Relaxed surfaces of MnRh2O4 (Fd-3m)

Miller indices refer to the conventional cell with roughly a = 8.6 Å. A slab's termination, or an adsorbate's site, needn't be the most stable one. Unless it was free, the lattice is the bulk crystal's, which may come from another functional.

A (100) slab (8 Mn, 32 O and 16 Rh atoms), relaxed in r2SCAN+U:
56
Lattice="8.6343 0 0 0 8.6343 0 0 0 22.9743" pbc="T T F"
Mn 1.715 8.215 6.844
O 1.969 2.213 6.988
O 0.117 4.134 7.017
Rh 4.31 6.435 7.045
O 6.265 6.633 6.996
O 4.345 8.485 7.006
O 8.451 0.097 7.076
Rh 8.562 2.182 7.063
Rh 2.12 4.239 7.055
O 2.227 6.32 7.078
Rh 6.367 8.627 7.074
O 6.546 2.037 7.219
O 4.162 4.419 7.16
Mn 7.488 5.367 7.935
Mn 3.424 1.306 8.006
O 8.514 2.005 9.04
O 2.247 4.411 9.041
O 4.155 6.372 9.02
O 6.559 0.105 9.062
Rh 2.12 6.446 9.137
O 2.028 8.511 9.061
Rh 8.599 8.598 9.123
Rh 6.474 2.168 9.208
Rh 4.305 4.335 9.171
O 0.082 6.559 9.206
O 4.466 2.326 9.345
O 6.346 4.208 9.302
Mn 1.026 3.246 10.237
Mn 5.343 7.551 10.239
O 0.148 8.473 11.134
O 2.028 6.591 11.175
O 4.401 4.239 11.271
Rh 6.438 4.352 11.338
Rh 8.622 6.464 11.305
Rh 2.156 8.632 11.267
O 4.197 0.157 11.432
O 2.243 2.06 11.411
Rh 4.282 2.199 11.353
O 6.347 2.286 11.416
O 6.563 6.386 11.431
O 8.474 4.426 11.452
Mn 7.738 0.863 12.468
Mn 3.172 5.431 12.536
O 2.231 0.129 13.256
O 8.478 6.377 13.315
O 4.133 2.061 13.399
Rh 2.051 2.171 13.404
Rh 8.63 4.363 13.432
O 6.55 4.479 13.397
Rh 6.439 6.558 13.422
Rh 4.245 8.614 13.414
O 0.031 2.317 13.467
O 1.949 4.164 13.476
O 4.437 6.663 13.455
O 6.284 8.582 13.483
Mn 6.027 2.588 13.631

A (100) slab with H added as an adsorbate (1 H, 8 Mn, 32 O and 16 Rh atoms, net moment 1 μB), relaxed in r2SCAN+U with the first 15 atoms held:
57
Lattice="8.6343 0 0 0 8.6343 0 0 0 22.9743" pbc="T T F"
Mn 1.715 8.215 6.844
O 1.969 2.213 6.988
O 0.117 4.134 7.017
Rh 4.31 6.435 7.045
O 6.265 6.633 6.996
O 4.345 8.485 7.006
O 8.451 0.097 7.076
Rh 8.562 2.182 7.063
Rh 2.12 4.239 7.055
O 2.227 6.32 7.078
Rh 6.367 8.627 7.074
O 6.546 2.037 7.219
O 4.162 4.419 7.16
Mn 7.488 5.367 7.935
Mn 3.424 1.306 8.006
O 8.497 2 9.029
O 2.247 4.417 9.032
O 4.162 6.39 9.023
O 6.551 0.11 9.054
Rh 2.121 6.445 9.136
O 2.022 8.511 9.084
Rh 8.586 8.606 9.148
Rh 6.466 2.175 9.206
Rh 4.304 4.343 9.165
O 0.079 6.555 9.224
O 4.458 2.343 9.32
O 6.343 4.222 9.27
Mn 1.019 3.212 10.251
Mn 5.376 7.566 10.27
Rh 2.155 0.012 11.246
O 4.409 4.241 11.249
O 2.035 6.572 11.174
O 0.141 8.484 11.182
O 2.249 2.04 11.29
Rh 4.278 2.201 11.346
O 6.314 2.34 11.3
Rh 6.464 4.348 11.323
Rh 8.631 6.453 11.304
O 4.198 0.153 11.44
O 8.501 4.433 11.389
O 6.589 6.395 11.46
Mn 3.244 5.442 12.428
O 2.166 0.133 13.262
Mn 8.55 0.071 13.29
O 8.493 6.441 13.345
O 4.199 2.032 13.372
Mn 6.46 2.141 13.382
O 6.587 4.381 13.361
Rh 6.418 6.485 13.434
Rh 4.275 8.6 13.419
O 4.435 6.619 13.507
O 6.356 8.561 13.532
Rh 2.098 2.136 13.566
Rh 8.589 4.309 13.563
O 8.585 2.176 13.692
O 2.069 4.253 13.752
H 2.313 4.49 14.654

A (100) slab with H added as an adsorbate (1 H, 8 Mn, 32 O and 16 Rh atoms, net moment 1 μB), relaxed in r2SCAN+U with the first 15 atoms held:
57
Lattice="8.6343 0 0 0 8.6343 0 0 0 22.9743" pbc="T T F"
Mn 1.715 8.215 6.844
O 1.969 2.213 6.988
O 0.117 4.134 7.017
Rh 4.31 6.435 7.045
O 6.265 6.633 6.996
O 4.345 8.485 7.006
O 8.451 0.097 7.076
Rh 8.562 2.182 7.063
Rh 2.12 4.239 7.055
O 2.227 6.32 7.078
Rh 6.367 8.627 7.074
O 6.546 2.037 7.219
O 4.162 4.419 7.16
Mn 7.488 5.367 7.935
Mn 3.424 1.306 8.006
O 8.5 2.01 9.031
O 2.255 4.436 9.03
O 4.145 6.377 9.023
O 6.548 0.104 9.056
Rh 2.102 6.462 9.118
O 2.015 8.538 9.131
Rh 8.577 8.62 9.143
Rh 6.471 2.166 9.207
Rh 4.309 4.333 9.182
O 0.06 6.582 9.21
O 6.346 4.205 9.309
O 4.463 2.325 9.354
Mn 1.043 3.239 10.22
Mn 5.376 7.517 10.239
O 1.973 6.624 11.133
Rh 2.12 0.017 11.231
O 0.086 8.556 11.19
O 2.28 2.024 11.281
O 6.375 2.278 11.315
Rh 6.498 4.311 11.349
O 8.517 4.45 11.317
Rh 8.605 6.482 11.294
O 4.17 0.094 11.415
Rh 4.306 2.141 11.36
O 4.416 4.196 11.38
O 6.576 6.351 11.451
Mn 3.05 5.53 12.372
Mn 7.597 1.152 12.548
O 2.191 0.045 13.277
O 8.578 6.389 13.323
O 4.183 1.976 13.424
O 6.631 4.432 13.411
O 4.496 6.509 13.422
Rh 6.539 6.512 13.422
Rh 4.366 8.527 13.405
O 6.323 8.485 13.429
Rh 2.137 2.168 13.543
O 0.217 2.385 13.55
Rh 0.119 4.359 13.573
H 1.551 8.042 13.647
Mn 4.674 3.922 13.702
O 2.345 4.188 13.678

A (100) slab with H added as an adsorbate (1 H, 8 Mn, 32 O and 16 Rh atoms, net moment 1 μB), relaxed in r2SCAN+U with the first 15 atoms held:
57
Lattice="8.6343 0 0 0 8.6343 0 0 0 22.9743" pbc="T T F"
Mn 1.715 8.215 6.844
O 1.969 2.213 6.988
O 0.117 4.134 7.017
Rh 4.31 6.435 7.045
O 6.265 6.633 6.996
O 4.345 8.485 7.006
O 8.451 0.097 7.076
Rh 8.562 2.182 7.063
Rh 2.12 4.239 7.055
O 2.227 6.32 7.078
Rh 6.367 8.627 7.074
O 6.546 2.037 7.219
O 4.162 4.419 7.16
Mn 7.488 5.367 7.935
Mn 3.424 1.306 8.006
O 6.565 0.125 9.05
O 8.51 2.002 9.038
O 2.236 4.413 9.04
O 4.145 6.386 9.021
O 2.03 8.511 9.133
Rh 6.467 2.178 9.191
O 6.32 4.216 9.243
Rh 4.293 4.347 9.157
Rh 2.116 6.445 9.156
O 0.087 6.569 9.218
Rh 8.595 8.606 9.17
O 4.454 2.345 9.311
Mn 1.059 3.19 10.226
Mn 5.356 7.588 10.206
O 2.05 6.569 11.215
O 0.156 8.473 11.239
Rh 4.295 2.211 11.332
O 6.305 2.365 11.275
O 4.408 4.256 11.252
Rh 6.443 4.378 11.273
O 8.48 4.447 11.332
O 6.58 6.397 11.314
Rh 2.165 8.614 11.286
O 4.205 0.162 11.418
O 2.248 2.025 11.442
Rh 8.602 6.448 11.353
Mn 3.337 5.453 12.559
O 2.216 0.101 13.31
Mn 6.622 2.191 13.299
Rh 0.097 4.407 13.266
O 6.723 4.567 13.282
Rh 6.714 6.635 13.32
Mn 0.027 0.016 13.446
O 6.418 0.084 13.355
O 4.247 2.042 13.356
Rh 2.161 2.207 13.419
O 2.066 4.189 13.409
O 4.672 6.672 13.43
Rh 4.387 8.628 13.377
O 0.07 2.208 13.602
O 7.875 7.152 14.934
H 7.282 7.644 15.514

A (100) slab with H added as an adsorbate (1 H, 8 Mn, 32 O and 16 Rh atoms, net moment 1 μB), relaxed in r2SCAN+U with the first 15 atoms held:
57
Lattice="8.6343 0 0 0 8.6343 0 0 0 22.9743" pbc="T T F"
Mn 1.715 8.215 6.844
O 1.969 2.213 6.988
O 0.117 4.134 7.017
Rh 4.31 6.435 7.045
O 6.265 6.633 6.996
O 4.345 8.485 7.006
O 8.451 0.097 7.076
Rh 8.562 2.182 7.063
Rh 2.12 4.239 7.055
O 2.227 6.32 7.078
Rh 6.367 8.627 7.074
O 6.546 2.037 7.219
O 4.162 4.419 7.16
Mn 7.488 5.367 7.935
Mn 3.424 1.306 8.006
O 8.51 2.001 9.038
O 2.236 4.412 9.04
O 4.144 6.386 9.02
O 6.565 0.125 9.05
O 2.029 8.511 9.132
Rh 6.467 2.178 9.192
O 6.321 4.217 9.245
Rh 4.293 4.346 9.157
Rh 2.115 6.445 9.156
O 0.088 6.569 9.222
Rh 8.595 8.606 9.17
O 4.454 2.345 9.311
Mn 1.058 3.191 10.226
Mn 5.353 7.588 10.204
O 2.046 6.57 11.215
O 0.154 8.476 11.242
Rh 4.296 2.212 11.331
O 6.307 2.365 11.277
O 4.407 4.255 11.252
Rh 6.441 4.378 11.275
O 8.478 4.447 11.334
O 6.572 6.398 11.317
Rh 2.164 8.616 11.286
O 4.205 0.163 11.419
O 2.249 2.026 11.442
Rh 8.595 6.45 11.352
Mn 3.333 5.458 12.553
O 2.223 0.103 13.31
Mn 6.615 2.197 13.304
Rh 0.098 4.406 13.27
O 6.723 4.565 13.285
Rh 6.718 6.631 13.33
O 6.433 0.083 13.378
O 4.254 2.043 13.355
Rh 2.165 2.209 13.421
O 2.067 4.191 13.415
O 4.678 6.674 13.429
Rh 4.393 8.628 13.378
Mn 0.023 0.034 13.453
O 0.073 2.215 13.602
O 7.971 7.115 14.897
H 7.453 7.458 15.633

A (100) slab with H added as an adsorbate (1 H, 8 Mn, 32 O and 16 Rh atoms, net moment 1 μB), relaxed in r2SCAN+U with the first 15 atoms held:
57
Lattice="8.6343 0 0 0 8.6343 0 0 0 22.9743" pbc="T T F"
Mn 1.715 8.215 6.844
O 1.969 2.213 6.988
O 0.117 4.134 7.017
Rh 4.31 6.435 7.045
O 6.265 6.633 6.996
O 4.345 8.485 7.006
O 8.451 0.097 7.076
Rh 8.562 2.182 7.063
Rh 2.12 4.239 7.055
O 2.227 6.32 7.078
Rh 6.367 8.627 7.074
O 6.546 2.037 7.219
O 4.162 4.419 7.16
Mn 7.488 5.367 7.935
Mn 3.424 1.306 8.006
O 8.504 1.991 9.029
O 2.262 4.42 9.031
O 4.155 6.379 9.02
O 6.554 0.105 9.06
Rh 2.125 6.443 9.137
O 2.027 8.51 9.07
Rh 8.596 8.601 9.119
Rh 6.47 2.172 9.212
Rh 4.308 4.338 9.177
O 0.08 6.551 9.235
O 4.464 2.333 9.349
O 6.347 4.212 9.313
Mn 1.039 3.233 10.216
Mn 5.337 7.557 10.24
O 0.152 8.496 11.129
O 2.037 6.566 11.186
Rh 2.153 0.006 11.257
O 2.245 2.041 11.288
O 4.391 4.239 11.289
Rh 6.46 4.369 11.344
O 8.484 4.465 11.313
Rh 0.002 6.472 11.266
O 4.185 0.156 11.435
Rh 4.266 2.202 11.362
O 6.346 2.316 11.407
O 6.591 6.409 11.426
Mn 7.708 0.947 12.376
Mn 3.149 5.332 12.54
O 2.171 0.099 13.262
O 8.549 6.442 13.334
O 4.113 2.058 13.411
O 6.563 4.515 13.425
O 4.421 6.642 13.404
Rh 6.38 6.599 13.413
Rh 4.21 8.615 13.405
O 6.248 8.622 13.431
Rh 1.991 2.13 13.549
O 1.894 4.105 13.559
Rh 8.61 4.322 13.559
O 8.41 2.296 13.672
Mn 6.083 2.563 13.691
H 0.546 7.074 13.719

A (100) slab with H added as an adsorbate (1 H, 8 Mn, 32 O and 16 Rh atoms, net moment 1 μB), relaxed in r2SCAN+U with the first 15 atoms held:
57
Lattice="8.6343 0 0 0 8.6343 0 0 0 22.9743" pbc="T T F"
Mn 1.715 8.215 6.844
O 1.969 2.213 6.988
O 0.117 4.134 7.017
Rh 4.31 6.435 7.045
O 6.265 6.633 6.996
O 4.345 8.485 7.006
O 8.451 0.097 7.076
Rh 8.562 2.182 7.063
Rh 2.12 4.239 7.055
O 2.227 6.32 7.078
Rh 6.367 8.627 7.074
O 6.546 2.037 7.219
O 4.162 4.419 7.16
Mn 7.488 5.367 7.935
Mn 3.424 1.306 8.006
O 8.511 1.994 9.034
O 2.256 4.415 9.035
O 4.154 6.376 9.02
O 6.555 0.103 9.062
Rh 2.124 6.439 9.139
O 2.024 8.505 9.056
Rh 8.597 8.596 9.119
Rh 6.475 2.17 9.211
Rh 4.311 4.335 9.171
O 0.077 6.542 9.249
O 4.473 2.331 9.34
O 6.356 4.212 9.311
Mn 1.043 3.234 10.233
Mn 5.341 7.55 10.241
O 0.15 8.478 11.129
O 2.259 2.034 11.247
O 2.04 6.558 11.187
Rh 4.272 2.194 11.35
O 4.412 4.234 11.271
Rh 0.007 6.47 11.288
Rh 2.157 8.631 11.256
O 4.19 0.146 11.432
O 6.359 2.313 11.413
Rh 6.452 4.369 11.353
O 6.594 6.411 11.442
O 8.493 4.447 11.466
Mn 7.706 0.943 12.382
Mn 3.165 5.334 12.542
O 2.179 0.071 13.258
O 4.113 2.04 13.394
O 6.554 4.517 13.408
O 8.565 6.455 13.353
O 4.439 6.64 13.434
Rh 6.39 6.601 13.437
Rh 4.214 8.605 13.409
O 6.261 8.626 13.446
Rh 2.009 2.112 13.537
Rh 0.01 4.324 13.489
O 8.484 2.339 13.612
O 1.953 4.123 13.587
Mn 6.037 2.592 13.671
H 0.587 7.071 13.726

A (100) slab with H added as an adsorbate (1 H, 8 Mn, 32 O and 16 Rh atoms, net moment 2.7 μB), relaxed in r2SCAN+U with the first 15 atoms held:
57
Lattice="8.6343 0 0 0 8.6343 0 0 0 22.9743" pbc="T T F"
Mn 1.715 8.215 6.844
O 1.969 2.213 6.988
O 0.117 4.134 7.017
Rh 4.31 6.435 7.045
O 6.265 6.633 6.996
O 4.345 8.485 7.006
O 8.451 0.097 7.076
Rh 8.562 2.182 7.063
Rh 2.12 4.239 7.055
O 2.227 6.32 7.078
Rh 6.367 8.627 7.074
O 6.546 2.037 7.219
O 4.162 4.419 7.16
Mn 7.488 5.367 7.935
Mn 3.424 1.306 8.006
O 8.491 1.989 9.025
O 2.256 4.424 9.029
O 4.164 6.392 9.026
O 6.55 0.106 9.057
Rh 2.123 6.45 9.137
O 2.022 8.515 9.113
Rh 8.585 8.602 9.149
Rh 6.464 2.169 9.205
Rh 4.307 4.343 9.165
O 0.082 6.557 9.235
O 4.455 2.341 9.327
O 6.342 4.217 9.282
Mn 1.019 3.217 10.202
Mn 5.377 7.563 10.267
O 2.038 6.582 11.177
O 0.131 8.484 11.192
Rh 2.142 0.024 11.252
O 2.234 2.056 11.29
Rh 4.265 2.204 11.347
O 6.307 2.326 11.308
O 4.407 4.237 11.257
Rh 6.474 4.333 11.323
O 8.509 4.416 11.324
Rh 0.002 6.438 11.301
O 4.182 0.158 11.447
O 6.599 6.374 11.459
Mn 3.257 5.461 12.413
Mn 8.525 0.009 13.287
O 2.118 0.184 13.274
O 8.52 6.36 13.345
O 4.141 2.049 13.374
Mn 6.443 2.114 13.367
O 6.647 4.326 13.367
Rh 6.429 6.46 13.437
Rh 4.261 8.603 13.424
O 4.446 6.626 13.503
O 6.337 8.539 13.524
Rh 2.054 2.184 13.567
Rh 0.007 4.247 13.592
O 8.57 2.122 13.754
O 2.119 4.289 13.797
H 2.361 4.509 14.703

A (100) slab with H added as an adsorbate (1 H, 8 Mn, 32 O and 16 Rh atoms, net moment 1 μB), relaxed in r2SCAN+U with the first 15 atoms held:
57
Lattice="8.6343 0 0 0 8.6343 0 0 0 22.9743" pbc="T T F"
Mn 1.715 8.215 6.844
O 1.969 2.213 6.988
O 0.117 4.134 7.017
Rh 4.31 6.435 7.045
O 6.265 6.633 6.996
O 4.345 8.485 7.006
O 8.451 0.097 7.076
Rh 8.562 2.182 7.063
Rh 2.12 4.239 7.055
O 2.227 6.32 7.078
Rh 6.367 8.627 7.074
O 6.546 2.037 7.219
O 4.162 4.419 7.16
Mn 7.488 5.367 7.935
Mn 3.424 1.306 8.006
O 8.502 1.997 9.031
O 2.245 4.415 9.038
O 4.159 6.386 9.025
O 6.557 0.108 9.056
Rh 2.121 6.444 9.136
O 2.024 8.509 9.102
Rh 8.59 8.601 9.145
Rh 6.47 2.17 9.205
Rh 4.307 4.338 9.161
O 0.081 6.55 9.244
O 4.462 2.338 9.323
O 6.349 4.218 9.287
Mn 1.035 3.197 10.236
Mn 5.38 7.56 10.251
Rh 2.159 0.005 11.247
O 4.428 4.231 11.248
O 2.036 6.567 11.178
O 0.144 8.472 11.185
O 2.25 2.035 11.289
Rh 4.282 2.192 11.343
O 6.323 2.335 11.309
Rh 6.462 4.342 11.329
Rh -0.001 6.453 11.314
O 4.201 0.144 11.441
O 8.523 4.422 11.498
O 6.592 6.388 11.467
Mn 3.266 5.451 12.404
O 2.175 0.114 13.271
Mn 8.564 0.073 13.28
O 4.201 2.016 13.374
Mn 6.424 2.11 13.379
O 6.587 4.376 13.38
O 8.487 6.433 13.362
Rh 6.414 6.484 13.447
Rh 4.278 8.585 13.422
Rh 8.58 4.298 13.505
O 4.433 6.607 13.527
O 6.378 8.561 13.541
Rh 2.105 2.118 13.574
O 8.586 2.227 13.687
O 2.057 4.245 13.688
H 2.283 4.523 14.583

A (100) slab (8 Mn, 32 O and 16 Rh atoms), relaxed in r2SCAN+U with the first 15 atoms held:
56
Lattice="8.6343 0 0 0 8.6343 0 0 0 22.9743" pbc="T T F"
Mn 1.715 8.215 6.844
O 1.969 2.213 6.988
O 0.117 4.134 7.017
Rh 4.31 6.435 7.045
O 6.265 6.633 6.996
O 4.345 8.485 7.006
O 8.451 0.097 7.076
Rh 8.562 2.182 7.063
Rh 2.12 4.239 7.055
O 2.227 6.32 7.078
Rh 6.367 8.627 7.074
O 6.546 2.037 7.219
O 4.162 4.419 7.16
Mn 7.488 5.367 7.935
Mn 3.424 1.306 8.006
O 8.509 2.004 9.037
O 2.235 4.409 9.043
O 4.157 6.389 9.024
O 6.559 0.115 9.056
Rh 2.122 6.444 9.139
O 2.031 8.512 9.107
Rh 8.593 8.605 9.145
Rh 6.466 2.179 9.201
Rh 4.299 4.346 9.165
O 0.082 6.556 9.234
O 4.454 2.344 9.321
O 6.336 4.227 9.278
Mn 1.016 3.218 10.252
Mn 5.373 7.564 10.252
O 2.047 6.577 11.18
O 0.154 8.473 11.184
Rh 4.283 2.209 11.342
O 6.293 2.355 11.296
O 4.398 4.252 11.258
Rh 6.436 4.363 11.328
Rh 0.001 6.46 11.299
Rh 2.167 8.623 11.261
O 4.207 0.16 11.441
O 2.233 2.034 11.435
O 8.479 4.424 11.462
O 6.596 6.405 11.456
Mn 3.211 5.403 12.544
Mn 8.564 0.044 13.28
O 2.19 0.112 13.281
O 8.503 6.433 13.346
O 4.212 2.045 13.373
Rh 2.115 2.191 13.421
Mn 6.461 2.167 13.364
Rh 0.012 4.322 13.443
O 6.576 4.407 13.371
Rh 6.425 6.504 13.438
Rh 4.297 8.609 13.425
O 0.015 2.213 13.514
O 1.979 4.157 13.514
O 4.454 6.645 13.498
O 6.397 8.608 13.528
